Relaxed crystal structures

CoSeO4·H2O (C2/c), relaxed in r2SCAN+U:
{"group": "C2/c", "cell": {"a": 7.064, "b": 8.056, "c": 7.561, "beta": 116.59}, "sites": [["Co", "4c", 0.25, 0.25, 0], ["H", "8f", 0.0791, 0.0473, 0.7012], ["Se", "4e", 0, 0.4133, 0.25], ["O", "4e", 0, 0.8801, 0.25], ["O", "8f", 0.0109, 0.2976, 0.0766], ["O", "8f", 0.2154, 0.4692, 0.8482]]}

Ca2Co2O5 (Ima2), relaxed in r2SCAN+U:
{"group": "Ima2", "cell": {"a": 14.94, "b": 5.47, "c": 5.232}, "sites": [["Ca", "8c", 0.1081, 0.0209, 0.492], ["Co", "4a", 0, 0, -0.0004], ["Co", "4b", 0.25, 0.9413, 0.9539], ["O", "8c", 0.9865, 0.2526, 0.2474], ["O", "8c", 0.1399, 0.0618, 0.0172], ["O", "4b", 0.25, 0.8883, 0.585]]}

CoCrO(AsO4) (C2/c), relaxed in PBE+U:
{"group": "C2/c", "cell": {"a": 7.899, "b": 7.888, "c": 7.312, "beta": 122.21}, "sites": [["Co", "4a", 0, 0, 0], ["Cr", "4c", 0.25, 0.25, 0], ["As", "4e", 0, 0.377, 0.25], ["O", "4e", 0, 0.8549, 0.25], ["O", "8f", 0.0854, 0.2412, 0.1352], ["O", "8f", 0.1981, 0.5003, 0.4266]]}

CoVO(AsO4) (C2/c), relaxed in r2SCAN+U:
{"group": "C2/c", "cell": {"a": 7.759, "b": 7.898, "c": 7.338, "beta": 122.73}, "sites": [["Co", "4a", 0, 0, 0], ["V", "4c", 0.25, 0.25, 0], ["As", "4e", 0, 0.371, 0.25], ["O", "4e", 0, 0.8509, 0.25], ["O", "8f", 0.0881, 0.2376, 0.1385], ["O", "8f", 0.1983, 0.4923, 0.4277]]}

CoMnO(AsO4) (C2/c), relaxed in PBE+U:
{"group": "C2/c", "cell": {"a": 7.742, "b": 8.218, "c": 7.412, "beta": 123.55}, "sites": [["Co", "4a", 0, 0, 0], ["Mn", "4c", 0.25, 0.25, 0], ["As", "4e", 0, 0.3635, 0.25], ["O", "4e", 0, 0.8496, 0.25], ["O", "8f", 0.0867, 0.2328, 0.1355], ["O", "8f", 0.2002, 0.485, 0.4285]]}

CoCrVO5 (C2/c), relaxed in r2SCAN+U:
{"group": "C2/c", "cell": {"a": 7.841, "b": 7.75, "c": 7.377, "beta": 122.61}, "sites": [["Co", "4a", 0, 0, 0], ["Cr", "4c", 0.25, 0.25, 0], ["V", "4e", 0, 0.3721, 0.25], ["O", "4e", 0, 0.8555, 0.25], ["O", "8f", 0.088, 0.2402, 0.1315], ["O", "8f", 0.1949, 0.5028, 0.4228]]}

Co2O(AsO4) (C2/c), relaxed in r2SCAN+U:
{"group": "C2/c", "cell": {"a": 7.773, "b": 7.808, "c": 7.458, "beta": 124.69}, "sites": [["Co", "4a", 0, 0, 0], ["Co", "4c", 0.25, 0.25, 0], ["As", "4e", 0, 0.3652, 0.25], ["O", "4e", 0, 0.8354, 0.25], ["O", "8f", 0.088, 0.234, 0.1395], ["O", "8f", 0.2025, 0.4908, 0.4289]]}
